Relaxed structures from a DFT study of W on Hf's site next to interstitial H in HfO2 (P21/c)

They can include metastable forms and reference structures, such as a clean host or a free molecule. Learned potentials proposed many of the starting structures, and made any amorphous part.

A periodic cell (HHf47O96W, charge +1, net moment 2 μB), relaxed in HSE06:
145
Lattice="-4.2463 10.3485 -5.2284 4.2463 10.3485 5.2284 11.134 -5.1742 -5.2284" pbc="T T T"
W 7.703 7.6 -8.864
O 6.177 6.45 -7.949
O 6.694 3.94 -7.736
O 6.714 9.077 -7.748
O 8.534 1.713 -7.06
O 8.476 6.891 -7.108
O 3.391 6.887 -7.036
Hf 5.11 2.8 -6.76
Hf -0.02 7.969 -6.766
Hf 5.1 7.974 -6.75
Hf 7.341 0.218 -6.313
Hf 2.213 5.382 -6.318
Hf 7.314 5.387 -6.29
Hf 2.233 10.57 -6.336
Hf 7.341 10.569 -6.309
O 9.059 -0.877 -6.02
O 3.932 4.291 -6.023
O 9.047 4.308 -6.027
O -1.184 9.487 -6
O 3.934 9.483 -6.027
O 9.051 9.458 -6.032
O 10.885 6.516 -5.357
O 10.956 -3.803 -5.28
O 5.769 1.335 -5.345
O 10.892 1.34 -5.343
O 0.645 6.498 -5.345
O 5.755 6.505 -5.33
O 0.63 11.658 -5.338
O 5.768 11.685 -5.337
O 10.897 11.69 -5.342
O 6.249 3.847 -5.115
O 1.161 8.991 -5.121
O 6.243 9.021 -5.121
O 8.096 6.081 -4.451
O 8.092 0.889 -4.44
O 2.959 6.026 -4.426
O 2.946 11.222 -4.43
O 8.09 11.233 -4.44
O -2.24 11.108 -4.29
Hf 9.801 -0.218 -4.144
Hf 4.675 4.949 -4.132
Hf 9.8 4.968 -4.145
Hf -0.294 10.088 -4.143
Hf 4.672 10.136 -4.138
Hf 9.799 10.131 -4.142
Hf 9.784 15.317 -4.137
H -2.595 10.355 -3.784
Hf 6.906 2.375 -3.703
Hf 12.02 2.375 -3.703
Hf 1.802 7.51 -3.695
Hf 6.895 7.555 -3.695
Hf 12.031 7.558 -3.697
Hf 1.784 12.73 -3.698
Hf 6.897 12.721 -3.7
Hf 12.027 12.711 -3.704
O 8.606 -1.693 -3.394
O 3.485 3.45 -3.401
O 8.615 3.48 -3.41
O 3.499 8.628 -3.414
O -1.655 8.709 -3.406
O 8.61 8.651 -3.405
O -1.702 13.779 -3.448
O 3.485 13.822 -3.405
O 8.618 13.816 -3.413
O 10.458 1.246 -2.722
O 5.333 1.261 -2.727
O 0.199 6.434 -2.729
O 5.329 6.429 -2.723
O 10.464 6.436 -2.731
O 0.206 11.588 -2.737
O 5.325 11.607 -2.724
O 10.461 11.611 -2.733
O 5.327 16.783 -2.732
O 5.799 -1.252 -2.501
O 0.679 3.916 -2.494
O 5.804 3.917 -2.5
O 10.937 3.92 -2.503
O 0.7 9.08 -2.514
O 5.807 9.095 -2.497
O 10.932 9.097 -2.5
O 0.629 14.255 -2.509
O 5.804 14.266 -2.5
O 2.506 1.704 -1.763
O 7.654 1.712 -1.823
O 12.77 1.715 -1.815
O 2.524 6.876 -1.814
O 7.649 6.877 -1.823
O 12.785 6.886 -1.813
O 2.512 12.067 -1.814
O 7.647 12.054 -1.818
O 2.513 17.23 -1.82
Hf -0.885 2.81 -1.512
Hf 4.233 2.801 -1.523
Hf 9.367 2.809 -1.527
Hf -0.898 7.984 -1.526
Hf 4.238 7.972 -1.524
Hf 9.357 7.98 -1.526
Hf -0.908 13.143 -1.54
Hf 4.233 13.152 -1.522
Hf 1.319 0.187 -1.133
Hf 1.33 5.386 -1.08
Hf 6.462 5.387 -1.087
Hf 11.589 5.398 -1.091
Hf 1.338 10.57 -1.08
Hf 6.458 10.564 -1.08
Hf 1.326 15.735 -1.089
O 3.055 4.306 -0.804
O 8.175 4.291 -0.792
O 13.323 4.316 -0.799
O 3.046 9.472 -0.8
O 8.17 9.469 -0.788
O 3.039 14.643 -0.795
O 4.884 6.493 -0.11
O 10.018 6.508 -0.117
O 4.884 11.679 -0.105
O 5.36 3.83 0.114
O 10.5 3.848 0.113
O 0.252 3.854 0.125
O 0.233 9.025 0.105
O 5.358 9.011 0.115
O 10.493 9.024 0.114
O 0.235 14.198 0.111
O 5.362 14.185 0.119
O 0.258 19.391 0.122
O 2.072 6.054 0.801
O 7.209 6.054 0.792
O 12.332 6.064 0.796
O 2.072 11.23 0.794
O 7.196 11.226 0.813
O 2.084 16.416 0.787
Hf 3.771 4.952 1.078
Hf 8.925 4.962 1.083
Hf 3.785 10.132 1.077
Hf 8.916 10.136 1.089
Hf 3.792 15.309 1.085
Hf 6.018 7.533 1.521
Hf 11.143 7.556 1.528
Hf 6.014 12.724 1.538
O 2.608 8.637 1.815
O 7.726 8.643 1.824
O 2.61 13.821 1.828
O 4.445 6.425 2.498
O 4.443 11.594 2.517
O 4.926 9.092 2.727
Hf 3.344 7.972 3.697

A periodic cell (HHf47O96W, net moment 1 μB), relaxed in HSE06:
145
Lattice="-4.2463 10.3485 -5.2284 4.2463 10.3485 5.2284 11.134 -5.1742 -5.2284" pbc="T T T"
W 7.821 7.561 -8.994
O 6.218 6.44 -7.986
O 6.737 9.059 -7.757
O 6.686 3.916 -7.734
O 8.497 6.929 -7.155
O 3.408 6.873 -7.051
O 8.514 1.716 -7.036
Hf 5.113 2.803 -6.759
Hf 5.131 7.97 -6.777
Hf -0.014 7.981 -6.745
Hf 7.345 5.403 -6.358
Hf 7.332 0.219 -6.312
Hf 2.214 5.39 -6.314
Hf 2.215 10.562 -6.315
Hf 7.349 10.557 -6.323
O 9.069 4.323 -6.061
O 9.041 -0.871 -6.024
O 3.923 4.287 -6.022
O -1.199 9.474 -6.005
O 3.935 9.469 -6.031
O 9.054 9.458 -6.018
O 5.774 6.5 -5.363
O 10.892 6.514 -5.354
O 10.9 -3.807 -5.296
O 5.758 1.336 -5.343
O 10.895 1.342 -5.336
O 0.641 6.501 -5.339
O 0.629 11.675 -5.335
O 5.773 11.68 -5.346
O 10.898 11.674 -5.347
O 6.254 3.854 -5.126
O 1.123 9.013 -5.111
O 6.248 9.017 -5.128
O 8.11 6.094 -4.493
O 8.076 0.891 -4.437
O 2.964 6.058 -4.437
O 2.961 11.232 -4.438
O 8.09 11.231 -4.443
O -2.275 11.041 -4.275
Hf 9.799 4.969 -4.154
Hf 4.675 10.133 -4.15
Hf 9.787 -0.215 -4.126
Hf 4.676 4.959 -4.148
Hf -0.464 10.117 -4.115
Hf 9.801 10.133 -4.142
Hf 9.804 15.313 -4.136
Hf 6.9 2.379 -3.707
Hf 12.026 2.378 -3.697
Hf 1.775 7.545 -3.701
Hf 6.903 7.547 -3.714
Hf 12.03 7.551 -3.699
Hf 1.77 12.717 -3.705
Hf 6.901 12.719 -3.704
Hf 12.031 12.714 -3.704
O 8.603 -1.697 -3.4
O 3.485 3.471 -3.406
O 8.612 3.483 -3.417
O -1.596 8.558 -3.428
O 3.486 8.647 -3.409
O 8.607 8.652 -3.404
O -1.678 13.844 -3.412
O 3.478 13.823 -3.405
O 8.611 13.82 -3.41
O 10.457 1.246 -2.722
O 5.337 1.259 -2.729
O 0.21 6.419 -2.721
O 5.333 6.434 -2.74
O 10.459 6.43 -2.736
O 0.194 11.609 -2.73
O 5.326 11.606 -2.73
O 10.454 11.604 -2.731
O 5.328 16.782 -2.726
O 5.802 -1.256 -2.494
O 0.683 3.909 -2.474
O 5.806 3.921 -2.503
O 10.93 3.915 -2.497
O 0.68 9.094 -2.492
O 5.806 9.092 -2.504
O 10.928 9.09 -2.499
O 0.65 14.267 -2.505
O 5.801 14.266 -2.496
O 2.568 1.654 -1.841
O 7.648 1.71 -1.823
O 12.777 1.707 -1.82
O 2.521 6.885 -1.819
O 7.657 6.863 -1.843
O 12.773 6.887 -1.812
O 7.649 12.048 -1.828
O 2.515 12.057 -1.822
O 2.52 17.231 -1.811
Hf -0.9 2.815 -1.511
Hf 4.24 2.803 -1.53
Hf 9.359 2.804 -1.527
Hf -0.896 7.967 -1.525
Hf 4.231 7.982 -1.529
Hf 9.357 7.977 -1.529
Hf 4.232 13.15 -1.526
Hf -0.895 13.156 -1.538
Hf 1.333 5.396 -1.08
Hf 6.461 5.392 -1.09
Hf 11.587 5.391 -1.086
Hf 1.335 10.565 -1.083
Hf 6.459 10.564 -1.088
Hf 1.333 15.736 -1.086
Hf 1.342 0.223 -1.046
O 3.059 4.309 -0.804
O 8.17 4.291 -0.791
O 13.307 4.31 -0.8
O 3.049 9.473 -0.789
O 8.164 9.456 -0.788
O 3.045 14.638 -0.793
O 4.891 6.507 -0.119
O 10.013 6.507 -0.116
O 4.886 11.679 -0.107
H 1.742 2.532 0.036
O 5.368 3.843 0.115
O 10.488 3.845 0.117
O 0.234 9.027 0.121
O 5.362 9.021 0.121
O 10.485 9.021 0.119
O 0.239 14.191 0.113
O 5.363 14.189 0.124
O 0.221 19.354 0.114
O 0.186 3.89 0.153
O 2.086 6.072 0.789
O 7.209 6.067 0.79
O 12.328 6.055 0.796
O 2.078 11.231 0.799
O 7.209 11.236 0.782
O 2.069 16.38 0.801
Hf 3.791 4.972 1.076
Hf 8.917 4.96 1.089
Hf 3.796 10.141 1.1
Hf 8.917 10.136 1.091
Hf 3.794 15.304 1.092
Hf 11.143 7.545 1.53
Hf 6.023 7.554 1.533
Hf 6.022 12.713 1.538
O 2.61 8.646 1.822
O 7.73 8.651 1.833
O 2.612 13.814 1.827
O 4.453 6.437 2.496
O 4.449 11.612 2.526
O 4.931 9.107 2.747
Hf 3.356 7.982 3.704

A periodic cell (HHf47O96W, charge -1, net moment 2 μB), relaxed in HSE06:
145
Lattice="-4.2463 10.3485 -5.2284 4.2463 10.3485 5.2284 11.134 -5.1742 -5.2284" pbc="T T T"
W 7.943 7.632 -9.138
O 6.013 6.328 -7.82
O 6.698 9.085 -7.768
O 6.72 3.886 -7.733
O 8.518 6.869 -7.183
O 8.527 1.698 -7.043
O 3.351 6.92 -7.017
Hf 5.119 2.814 -6.762
Hf 5.137 7.949 -6.782
Hf -0.013 7.981 -6.746
Hf 7.332 5.426 -6.365
Hf 7.334 0.217 -6.315
Hf 2.213 5.395 -6.312
Hf 7.338 10.547 -6.336
Hf 2.223 10.566 -6.317
O 9.02 -0.892 -6.019
O 3.924 4.299 -6.023
O 9.059 4.301 -6.046
O 9.034 9.439 -5.998
O -1.203 9.455 -6.01
O 3.932 9.481 -6.031
O 5.774 11.678 -5.354
O 10.815 -3.864 -5.306
O 5.762 1.336 -5.349
O 10.898 1.342 -5.341
O 0.637 6.503 -5.337
O 5.77 6.519 -5.291
O 10.901 6.503 -5.35
O 0.636 11.681 -5.341
O 10.896 11.671 -5.347
O 6.243 3.853 -5.121
O 1.128 9.014 -5.113
O 6.251 9.02 -5.129
O 8.117 6.105 -4.494
O 8.078 0.89 -4.436
O 2.954 6.048 -4.421
O 2.963 11.237 -4.436
O 8.089 11.232 -4.446
O -2.219 11.078 -4.349
Hf 9.795 4.967 -4.16
Hf 4.674 10.134 -4.161
Hf 9.784 -0.23 -4.127
Hf 4.679 4.966 -4.142
Hf -0.454 10.114 -4.129
Hf 9.796 10.13 -4.141
Hf 9.816 15.339 -4.108
Hf 6.9 2.381 -3.712
Hf 12.028 2.372 -3.702
Hf 1.776 7.546 -3.7
Hf 6.897 7.547 -3.705
Hf 12.025 7.547 -3.698
Hf 1.768 12.723 -3.699
Hf 6.913 12.72 -3.708
Hf 12.028 12.717 -3.706
O 8.587 -1.704 -3.403
O 3.49 3.469 -3.415
O 8.606 3.489 -3.412
O -1.599 8.572 -3.425
O 3.489 8.647 -3.412
O 8.604 8.655 -3.395
O 3.487 13.819 -3.405
O 8.617 13.814 -3.404
O -1.602 13.912 -3.352
O 5.347 1.264 -2.739
O 10.452 1.261 -2.734
O 0.215 6.415 -2.724
O 5.327 6.432 -2.713
O 10.453 6.431 -2.738
O 0.205 11.604 -2.733
O 5.333 11.607 -2.735
O 10.455 11.598 -2.732
O 5.311 16.778 -2.729
O 5.791 -1.247 -2.496
O 0.694 3.903 -2.489
O 5.808 3.921 -2.501
O 10.93 3.917 -2.499
O 0.684 9.091 -2.491
O 5.805 9.092 -2.505
O 10.927 9.087 -2.496
O 0.699 14.262 -2.486
O 5.806 14.269 -2.498
O 2.61 1.611 -1.903
O 7.65 1.715 -1.824
O 12.781 1.691 -1.829
O 2.518 6.904 -1.816
O 7.657 6.86 -1.839
O 12.764 6.88 -1.814
O 2.527 12.05 -1.821
O 7.654 12.051 -1.83
O 2.523 17.227 -1.814
Hf -0.901 2.8 -1.509
Hf 4.237 2.805 -1.537
Hf 9.362 2.806 -1.531
Hf -0.9 7.972 -1.522
Hf 4.233 7.987 -1.527
Hf 9.359 7.974 -1.528
Hf -0.919 13.146 -1.538
Hf 4.238 13.151 -1.529
Hf 1.338 5.396 -1.091
Hf 6.459 5.392 -1.084
Hf 11.589 5.385 -1.079
Hf 1.336 10.566 -1.085
Hf 6.464 10.567 -1.096
Hf 1.336 15.732 -1.082
Hf 1.341 0.246 -1.045
O 3.098 4.35 -0.831
O 8.169 4.293 -0.792
O 13.284 4.286 -0.79
O 3.052 9.475 -0.785
O 8.163 9.453 -0.791
O 3.051 14.635 -0.79
H 1.845 2.597 -0.12
O 4.903 6.529 -0.112
O 10.002 6.504 -0.118
O 4.889 11.68 -0.111
O 5.378 3.849 0.121
O 10.482 3.84 0.115
O 0.169 3.901 0.091
O 0.241 9.026 0.12
O 5.366 9.031 0.123
O 10.478 9.019 0.12
O 0.231 14.189 0.12
O 5.366 14.189 0.116
O 0.229 19.354 0.115
O 12.298 6.038 0.813
O 2.088 6.068 0.78
O 7.207 6.065 0.795
O 2.085 11.236 0.8
O 7.219 11.241 0.757
O 2.076 16.378 0.801
Hf 3.818 4.993 1.083
Hf 8.918 4.96 1.088
Hf 3.797 10.14 1.102
Hf 8.918 10.14 1.087
Hf 3.796 15.299 1.094
Hf 11.136 7.544 1.536
Hf 6.024 7.562 1.538
Hf 6.03 12.711 1.526
O 2.61 8.648 1.824
O 7.729 8.655 1.829
O 2.609 13.813 1.832
O 4.459 6.442 2.502
O 4.456 11.621 2.524
O 4.926 9.111 2.747
Hf 3.35 7.991 3.715

A periodic cell (HHf47O96W, charge +1, net moment 2 μB), relaxed in DD-r2SCAN (22% exact exchange):
145
Lattice="-4.2408 10.328 -5.2028 4.2408 10.328 5.2028 11.0645 -5.164 -5.2028" pbc="T T T"
W 7.641 7.585 -8.823
O 6.119 6.435 -7.906
O 6.647 3.935 -7.704
O 6.661 9.065 -7.714
O 8.408 6.89 -7.059
O 8.457 1.728 -7.007
O 3.338 6.894 -6.983
Hf 5.067 2.791 -6.726
Hf -0.038 7.95 -6.732
Hf 5.056 7.957 -6.716
Hf 7.285 0.214 -6.283
Hf 2.182 5.369 -6.288
Hf 7.259 5.374 -6.259
Hf 2.202 10.547 -6.306
Hf 7.285 10.546 -6.279
O 9.011 -0.855 -6.009
O 3.91 4.304 -6.012
O 8.998 4.318 -6.014
O -1.185 9.485 -5.987
O 3.912 9.486 -6.016
O 9.001 9.457 -6.02
O 10.881 -3.797 -5.252
O 5.718 1.335 -5.314
O 10.816 1.34 -5.311
O 0.62 6.489 -5.314
O 5.705 6.495 -5.3
O 10.811 6.505 -5.325
O 0.606 11.64 -5.308
O 5.717 11.664 -5.306
O 10.821 11.668 -5.312
O 6.208 3.838 -5.095
O 1.145 8.973 -5.102
O 6.203 9.002 -5.1
O 8.024 0.868 -4.4
O 2.916 5.993 -4.386
O 8.029 6.05 -4.411
O 2.903 11.178 -4.39
O 8.023 11.191 -4.401
O -2.247 11.074 -4.258
Hf 9.741 -0.213 -4.123
Hf 4.64 4.944 -4.111
Hf 9.742 4.962 -4.124
Hf -0.306 10.071 -4.122
Hf 4.638 10.12 -4.117
Hf 9.74 10.114 -4.122
Hf 9.724 15.289 -4.118
H -2.609 10.328 -3.756
Hf 6.859 2.375 -3.685
Hf 11.949 2.374 -3.685
Hf 1.779 7.5 -3.678
Hf 6.848 7.544 -3.677
Hf 11.96 7.547 -3.68
Hf 1.763 12.708 -3.681
Hf 6.851 12.699 -3.683
Hf 11.955 12.687 -3.687
O 8.567 -1.709 -3.396
O 3.472 3.425 -3.402
O 8.577 3.453 -3.41
O 3.486 8.591 -3.417
O 8.571 8.614 -3.406
O -1.644 8.672 -3.405
O -1.688 13.736 -3.446
O 3.473 13.773 -3.408
O 8.58 13.768 -3.414
O 10.391 1.243 -2.704
O 5.292 1.257 -2.709
O 0.183 6.42 -2.711
O 5.288 6.414 -2.705
O 10.398 6.422 -2.713
O 0.19 11.563 -2.718
O 5.284 11.583 -2.706
O 10.395 11.586 -2.715
O 5.286 16.748 -2.713
O 5.769 -1.247 -2.494
O 0.674 3.91 -2.487
O 5.774 3.911 -2.493
O 10.882 3.916 -2.496
O 0.696 9.064 -2.506
O 5.776 9.08 -2.49
O 10.877 9.081 -2.493
O 0.627 14.229 -2.501
O 5.775 14.241 -2.493
O 7.596 1.73 -1.796
O 12.687 1.732 -1.788
O 2.491 6.884 -1.788
O 7.591 6.885 -1.795
O 12.702 6.893 -1.786
O 2.48 12.064 -1.787
O 7.59 12.051 -1.791
O 2.481 17.217 -1.793
O 2.476 1.72 -1.739
Hf -0.884 2.802 -1.504
Hf 4.208 2.793 -1.516
Hf 9.318 2.801 -1.519
Hf -0.897 7.965 -1.518
Hf 4.213 7.953 -1.517
Hf 9.308 7.962 -1.518
Hf -0.905 13.114 -1.532
Hf 4.21 13.123 -1.515
Hf 1.308 0.185 -1.129
Hf 1.318 5.373 -1.076
Hf 6.424 5.373 -1.082
Hf 11.527 5.384 -1.087
Hf 1.326 10.546 -1.076
Hf 6.422 10.54 -1.075
Hf 1.315 15.701 -1.085
O 3.05 4.317 -0.817
O 8.147 4.304 -0.806
O 13.27 4.328 -0.813
O 3.043 9.474 -0.815
O 8.141 9.471 -0.802
O 3.037 14.635 -0.81
O 4.853 6.484 -0.105
O 9.962 6.498 -0.112
O 4.853 11.658 -0.1
O 0.255 3.844 0.12
O 5.34 3.822 0.108
O 10.455 3.839 0.107
O 0.238 9.005 0.1
O 5.339 8.992 0.11
O 10.447 9.004 0.109
O 0.24 14.168 0.105
O 5.342 14.156 0.113
O 0.263 19.349 0.116
O 2.049 6.022 0.815
O 7.16 6.021 0.807
O 12.259 6.031 0.81
O 2.049 11.188 0.808
O 7.148 11.184 0.827
O 2.062 16.363 0.801
Hf 3.758 4.946 1.073
Hf 8.886 4.956 1.078
Hf 3.771 10.115 1.073
Hf 8.877 10.12 1.084
Hf 3.778 15.282 1.081
Hf 5.991 7.523 1.513
Hf 11.091 7.544 1.521
Hf 5.987 12.702 1.53
O 2.614 8.6 1.788
O 7.707 8.607 1.798
O 2.617 13.773 1.801
O 4.423 6.411 2.491
O 4.422 11.57 2.508
O 4.915 9.076 2.708
Hf 3.34 7.953 3.68

A periodic cell (HHf47O96W, net moment 1 μB), relaxed in DD-r2SCAN (22% exact exchange):
145
Lattice="-4.2408 10.328 -5.2028 4.2408 10.328 5.2028 11.0645 -5.164 -5.2028" pbc="T T T"
W 7.758 7.546 -8.948
O 6.162 6.424 -7.942
O 6.638 3.909 -7.701
O 6.688 9.045 -7.721
O 8.427 6.928 -7.103
O 8.439 1.733 -6.984
O 3.359 6.878 -7
Hf 5.071 2.793 -6.726
Hf -0.031 7.961 -6.71
Hf 5.089 7.951 -6.743
Hf 7.277 0.215 -6.282
Hf 2.184 5.376 -6.283
Hf 7.292 5.387 -6.327
Hf 2.185 10.537 -6.284
Hf 7.294 10.532 -6.291
O 8.996 -0.849 -6.013
O 3.901 4.297 -6.01
O 9.022 4.331 -6.048
O -1.199 9.47 -5.988
O 3.913 9.468 -6.019
O 9.005 9.456 -6.001
O 10.828 -3.8 -5.268
O 5.709 1.335 -5.312
O 10.821 1.34 -5.304
O 0.616 6.489 -5.307
O 5.726 6.488 -5.332
O 10.819 6.502 -5.321
O 0.604 11.653 -5.303
O 5.723 11.657 -5.314
O 10.824 11.651 -5.315
O 6.217 3.843 -5.105
O 1.109 8.993 -5.09
O 6.209 8.996 -5.107
O 8.046 6.062 -4.454
O 8.01 0.868 -4.397
O 2.924 6.027 -4.398
O 2.921 11.189 -4.398
O 8.024 11.188 -4.402
O -2.289 11.004 -4.239
Hf 9.73 -0.212 -4.105
Hf 4.644 4.952 -4.128
Hf 9.743 4.96 -4.132
Hf -0.472 10.1 -4.094
Hf 4.642 10.114 -4.129
Hf 9.744 10.115 -4.119
Hf 9.747 15.284 -4.116
Hf 6.855 2.376 -3.689
Hf 11.957 2.376 -3.679
Hf 1.754 7.532 -3.682
Hf 6.857 7.534 -3.695
Hf 11.96 7.538 -3.681
Hf 1.751 12.694 -3.687
Hf 6.856 12.696 -3.686
Hf 11.962 12.691 -3.686
O 8.566 -1.714 -3.401
O 3.472 3.446 -3.406
O 8.575 3.456 -3.417
O -1.584 8.523 -3.428
O 3.473 8.609 -3.409
O 8.57 8.614 -3.403
O -1.668 13.807 -3.4
O 3.467 13.775 -3.405
O 8.574 13.772 -3.411
O 10.392 1.242 -2.703
O 5.299 1.253 -2.711
O 0.195 6.402 -2.701
O 5.294 6.418 -2.721
O 10.394 6.414 -2.716
O 0.179 11.583 -2.712
O 5.286 11.579 -2.711
O 10.39 11.578 -2.712
O 5.288 16.745 -2.706
O 5.773 -1.253 -2.486
O 0.681 3.9 -2.466
O 5.777 3.914 -2.496
O 10.877 3.909 -2.489
O 0.676 9.077 -2.484
O 5.778 9.074 -2.497
O 10.875 9.073 -2.491
O 0.65 14.239 -2.497
O 5.773 14.239 -2.489
O 2.543 1.659 -1.826
O 7.593 1.725 -1.796
O 12.696 1.721 -1.793
O 2.492 6.887 -1.793
O 7.602 6.867 -1.816
O 12.691 6.893 -1.785
O 7.594 12.043 -1.802
O 2.484 12.051 -1.794
O 2.489 17.216 -1.784
Hf -0.898 2.805 -1.502
Hf 4.217 2.792 -1.523
Hf 9.311 2.794 -1.518
Hf -0.894 7.947 -1.516
Hf 4.209 7.962 -1.52
Hf 9.31 7.957 -1.52
Hf -0.892 13.127 -1.527
Hf 4.21 13.12 -1.517
Hf 1.322 5.38 -1.073
Hf 6.426 5.376 -1.084
Hf 11.527 5.376 -1.081
Hf 1.325 10.54 -1.078
Hf 6.424 10.539 -1.084
Hf 1.324 15.7 -1.08
Hf 1.331 0.217 -1.044
O 3.051 4.31 -0.812
O 8.143 4.301 -0.803
O 13.256 4.32 -0.814
O 3.046 9.471 -0.802
O 8.137 9.455 -0.801
O 3.044 14.629 -0.806
O 4.861 6.495 -0.114
O 9.958 6.495 -0.109
O 4.856 11.657 -0.101
H 1.742 2.516 0.04
O 5.349 3.833 0.11
O 10.445 3.835 0.111
O 0.192 3.879 0.149
O 0.241 9.005 0.115
O 5.344 9 0.116
O 10.442 9 0.113
O 0.245 14.16 0.109
O 5.345 14.158 0.119
O 0.228 19.311 0.108
O 2.066 6.041 0.802
O 7.164 6.035 0.804
O 12.258 6.022 0.81
O 2.057 11.188 0.814
O 7.166 11.195 0.791
O 2.048 16.326 0.816
Hf 3.779 4.964 1.073
Hf 8.879 4.953 1.084
Hf 3.783 10.122 1.095
Hf 8.879 10.118 1.086
Hf 3.781 15.275 1.088
Hf 5.997 7.541 1.526
Hf 11.093 7.532 1.523
Hf 5.997 12.689 1.529
O 2.618 8.608 1.796
O 7.711 8.616 1.809
O 2.62 13.765 1.801
O 4.434 6.421 2.49
O 4.429 11.586 2.519
O 4.922 9.089 2.728
Hf 3.353 7.961 3.687

A periodic cell (HHf47O96W, charge -1, net moment 2 μB), relaxed in DD-r2SCAN (22% exact exchange):
145
Lattice="-4.2408 10.328 -5.2028 4.2408 10.328 5.2028 11.0645 -5.164 -5.2028" pbc="T T T"
W 7.88 7.62 -9.076
O 5.975 6.322 -7.793
O 6.668 3.882 -7.7
O 6.651 9.072 -7.733
O 8.457 6.863 -7.124
O 8.451 1.713 -6.992
O 3.309 6.92 -6.969
Hf 5.076 2.804 -6.728
Hf 5.096 7.931 -6.75
Hf -0.03 7.96 -6.712
Hf 7.277 0.213 -6.285
Hf 2.183 5.38 -6.282
Hf 7.28 5.409 -6.334
Hf 2.191 10.539 -6.286
Hf 7.283 10.521 -6.303
O 8.971 -0.871 -6.009
O 3.901 4.308 -6.01
O 9.011 4.305 -6.03
O 8.983 9.434 -5.974
O -1.203 9.451 -5.995
O 3.91 9.479 -6.02
O 10.747 -3.857 -5.287
O 5.711 1.334 -5.318
O 10.822 1.339 -5.31
O 0.613 6.491 -5.305
O 5.721 6.505 -5.268
O 10.828 6.489 -5.315
O 10.821 11.647 -5.315
O 0.61 11.658 -5.31
O 5.725 11.655 -5.323
O 6.205 3.842 -5.1
O 1.113 8.994 -5.092
O 6.211 8.997 -5.107
O 8.051 6.07 -4.452
O 8.011 0.868 -4.397
O 2.915 6.017 -4.384
O 2.921 11.192 -4.397
O 8.023 11.191 -4.405
O -2.237 11.04 -4.316
Hf 9.727 -0.226 -4.109
Hf 4.646 4.958 -4.122
Hf 9.738 4.957 -4.138
Hf -0.466 10.098 -4.109
Hf 4.641 10.115 -4.14
Hf 9.737 10.112 -4.117
Hf 9.758 15.309 -4.091
Hf 6.854 2.378 -3.693
Hf 11.957 2.368 -3.685
Hf 1.755 7.533 -3.683
Hf 6.851 7.533 -3.687
Hf 11.955 7.533 -3.68
Hf 1.748 12.699 -3.681
Hf 6.867 12.698 -3.69
Hf 11.959 12.693 -3.688
O 8.551 -1.72 -3.405
O 3.476 3.442 -3.415
O 8.567 3.461 -3.411
O -1.589 8.537 -3.424
O 3.475 8.609 -3.413
O 8.564 8.617 -3.393
O 3.475 13.769 -3.407
O 8.579 13.769 -3.405
O -1.595 13.885 -3.326
O 5.306 1.257 -2.719
O 10.387 1.257 -2.716
O 0.2 6.398 -2.705
O 5.287 6.415 -2.698
O 10.387 6.414 -2.718
O 0.19 11.581 -2.715
O 5.293 11.58 -2.718
O 10.39 11.574 -2.712
O 5.274 16.741 -2.71
O 5.763 -1.245 -2.489
O 0.69 3.893 -2.482
O 5.777 3.913 -2.492
O 10.876 3.909 -2.492
O 0.678 9.075 -2.484
O 5.775 9.074 -2.498
O 10.872 9.07 -2.489
O 0.701 14.235 -2.477
O 5.777 14.242 -2.491
O 2.579 1.618 -1.884
O 7.593 1.73 -1.797
O 12.702 1.702 -1.805
O 2.487 6.906 -1.791
O 7.6 6.865 -1.81
O 12.682 6.884 -1.789
O 2.497 12.043 -1.794
O 7.598 12.046 -1.804
O 2.493 17.211 -1.788
Hf -0.9 2.79 -1.501
Hf 4.211 2.793 -1.529
Hf 9.313 2.795 -1.523
Hf -0.897 7.951 -1.515
Hf 4.209 7.966 -1.52
Hf 9.31 7.953 -1.519
Hf -0.911 13.12 -1.522
Hf 4.215 13.12 -1.522
Hf 1.327 5.378 -1.086
Hf 6.423 5.376 -1.079
Hf 11.527 5.369 -1.075
Hf 1.325 10.54 -1.08
Hf 6.428 10.541 -1.092
Hf 1.327 15.697 -1.077
Hf 1.327 0.235 -1.044
O 8.141 4.302 -0.804
O 13.23 4.294 -0.805
O 3.091 4.355 -0.841
O 3.048 9.473 -0.799
O 8.136 9.453 -0.805
O 3.05 14.625 -0.803
H 1.874 2.604 -0.08
O 4.874 6.517 -0.107
O 9.948 6.492 -0.111
O 4.859 11.657 -0.107
O 5.356 3.837 0.116
O 10.438 3.829 0.109
O 0.17 3.888 0.084
O 0.247 9.003 0.114
O 5.347 9.01 0.116
O 10.434 8.998 0.115
O 0.239 14.158 0.116
O 5.348 14.158 0.11
O 0.233 19.309 0.108
O 2.068 6.038 0.79
O 7.16 6.031 0.81
O 12.23 6.007 0.823
O 2.064 11.191 0.813
O 7.173 11.198 0.767
O 2.056 16.326 0.815
Hf 3.805 4.985 1.08
Hf 8.879 4.951 1.083
Hf 3.784 10.121 1.096
Hf 8.88 10.122 1.082
Hf 3.784 15.269 1.089
Hf 5.999 7.548 1.529
Hf 11.086 7.531 1.528
Hf 6.003 12.686 1.516
O 2.617 8.609 1.797
O 7.71 8.618 1.803
O 2.616 13.764 1.803
O 4.438 6.426 2.495
O 4.435 11.592 2.512
O 4.916 9.091 2.727
Hf 3.346 7.967 3.696
